Relaxed point defects in GeS2 (I213)

Each is one defect in a periodic cell, named by the atoms that it adds and removes. Nearby atoms may have rearranged, and its site needn't be the most stable one. Unless it was free, the lattice is the bulk crystal's, which may come from another functional.

P in place of one S atom (Ge18PS35, charge -1), loosely relaxed in r2SCAN+rVV10:
54
Lattice="0 0 -10.2218 0 10.2218 0 15.3327 5.1109 -5.1109" pbc="T T T"
S 13.887 11.518 -14.086
S 11.435 8.806 -14.029
S 14.063 6.361 -13.852
Ge 15.153 10.219 -12.777
S 6.407 11.509 -11.701
S 14.016 14.133 -11.625
S 8.991 3.668 -11.505
S 6.586 6.42 -11.477
S 13.859 8.926 -11.484
S 11.433 11.64 -11.521
Ge 5.105 2.565 -10.41
Ge 15.301 12.82 -10.399
Ge 7.671 4.938 -10.225
Ge 12.787 10.413 -10.229
Ge 2.517 10.314 -10.144
Ge 0.022 2.511 -10.027
Ge 10.23 12.775 -10.037
S 3.894 1.452 -8.955
S 8.805 6.415 -9.001
S 11.673 8.934 -8.986
S 6.356 3.696 -8.935
P 1.547 8.733 -8.896
S 14.065 11.681 -8.926
S 1.291 3.893 -8.795
S 11.518 3.874 -8.774
S 8.938 11.478 -8.759
Ge 10.043 5.122 -7.669
Ge 0.251 10.128 -7.723
Ge 10.425 10.228 -7.669
S 8.939 8.979 -6.579
S 1.254 6.321 -6.488
S 11.52 6.355 -6.549
S 8.776 3.844 -6.353
S 6.338 6.572 -6.421
S 3.774 8.704 -6.427
S 14.083 8.748 -6.377
S 1.351 1.298 -6.297
S 11.675 11.508 -6.34
Ge 10.23 7.683 -5.298
Ge 7.65 5.327 -5.128
Ge 12.796 10.03 -5.098
Ge 2.523 10.056 -5.139
Ge 5.1 7.707 -4.933
S 3.71 1.288 -3.936
S 6.583 3.839 -3.867
S 8.975 6.579 -3.838
S 1.25 8.769 -3.806
S 3.837 6.351 -3.673
S 6.418 9.007 -3.682
Ge 5.305 5.126 -2.556
Ge 4.927 10.238 -2.564
S 3.827 3.895 -1.453
S 1.29 1.454 -1.277
S 3.697 8.944 -1.27

P in place of one S atom (Ge18PS35, charge +1), loosely relaxed in r2SCAN+rVV10:
54
Lattice="0 0 -10.2218 0 10.2218 0 15.3327 5.1109 -5.1109" pbc="T T T"
Ge 15.129 7.607 -14.927
S 13.911 11.503 -14.163
S 13.791 6.49 -13.571
Ge 15.171 10.271 -12.805
S 6.469 11.447 -11.662
S 13.983 14.104 -11.553
S 9.031 3.665 -11.539
S 6.602 6.413 -11.49
S 3.859 8.841 -11.465
S 11.516 11.66 -11.521
S 13.995 8.998 -11.42
Ge 5.214 2.607 -10.454
Ge 7.741 4.951 -10.256
Ge 12.815 10.427 -10.198
Ge 10.267 12.782 -10.055
Ge 2.943 10.167 -9.999
P 0.901 9.268 -9.547
S 8.838 6.42 -9.005
S 11.72 8.911 -8.998
S 3.899 1.58 -8.93
S 6.423 3.69 -8.947
S 14.179 11.648 -8.918
S 1.263 3.799 -8.772
S 11.551 3.873 -8.786
S 8.966 11.467 -8.809
Ge 10.073 5.114 -7.68
Ge 10.434 10.208 -7.715
Ge 0.033 0.073 -7.572
S 1.319 6.53 -6.735
S 8.951 8.992 -6.595
S 11.535 6.355 -6.549
S 6.352 6.539 -6.461
S 1.503 1.27 -6.392
S 8.805 3.821 -6.376
S 14.107 8.647 -6.361
S 3.885 8.833 -6.405
S 11.741 11.5 -6.44
Ge 0.032 7.672 -5.292
Ge 10.231 7.685 -5.321
Ge 7.69 5.302 -5.153
Ge 12.777 10.022 -5.155
Ge 2.565 10.037 -5.076
Ge 5.158 7.675 -4.978
S 6.568 3.831 -3.909
S 8.967 6.59 -3.857
S 1.265 8.771 -3.798
S 11.43 8.843 -3.832
S 6.457 9.053 -3.784
S 3.572 1.292 -3.742
S 3.869 6.415 -3.658
Ge 5.341 5.129 -2.585
Ge 5.01 10.242 -2.601
S 3.862 3.881 -1.458
S 0.829 0.724 -0.746

P in place of one S atom (Ge18PS35, atomic moments summing to 0.5 μB), relaxed in r2SCAN+rVV10:
54
Lattice="0 0 -10.2218 0 10.2218 0 15.3327 5.1109 -5.1109" pbc="T T T"
S 13.893 11.511 -14.087
S 11.467 8.781 -14.03
S 14.054 6.293 -13.889
Ge 15.148 10.219 -12.768
S 6.42 11.478 -11.699
S 13.995 14.132 -11.587
S 8.985 3.661 -11.518
S 6.569 6.42 -11.485
S 13.893 8.926 -11.457
S 11.445 11.64 -11.519
Ge 5.138 2.572 -10.427
Ge 15.296 12.804 -10.373
Ge 7.683 4.947 -10.241
Ge 2.602 10.383 -10.164
Ge 12.773 10.401 -10.221
Ge 0.018 2.514 -10.013
Ge 10.224 12.774 -10.042
S 8.799 6.423 -9.005
S 11.674 8.923 -8.976
S 3.912 1.49 -8.93
S 6.367 3.696 -8.947
P 1.512 8.748 -8.928
S 14.072 11.66 -8.917
S 1.291 3.864 -8.761
S 11.512 3.873 -8.784
S 8.935 11.475 -8.763
Ge 10.042 5.125 -7.679
Ge 10.418 10.226 -7.67
Ge 0.192 10.159 -7.647
S 11.518 6.353 -6.553
S 8.94 8.989 -6.562
S 1.261 6.374 -6.528
S 8.775 3.84 -6.365
S 6.322 6.553 -6.442
S 14.102 8.74 -6.374
S 3.811 8.796 -6.412
S 11.687 11.505 -6.352
S 1.417 1.294 -6.341
Ge 10.231 7.68 -5.3
Ge 7.656 5.319 -5.137
Ge 12.791 10.025 -5.108
Ge 2.524 10.066 -5.087
Ge 5.088 7.665 -4.961
S 3.657 1.317 -3.873
S 6.564 3.838 -3.886
S 8.958 6.587 -3.844
S 1.235 8.782 -3.789
S 3.812 6.361 -3.677
S 6.384 9.011 -3.74
Ge 5.302 5.126 -2.572
Ge 4.931 10.24 -2.578
S 3.832 3.881 -1.46
S 1.254 1.388 -1.257
S 3.716 8.944 -1.247
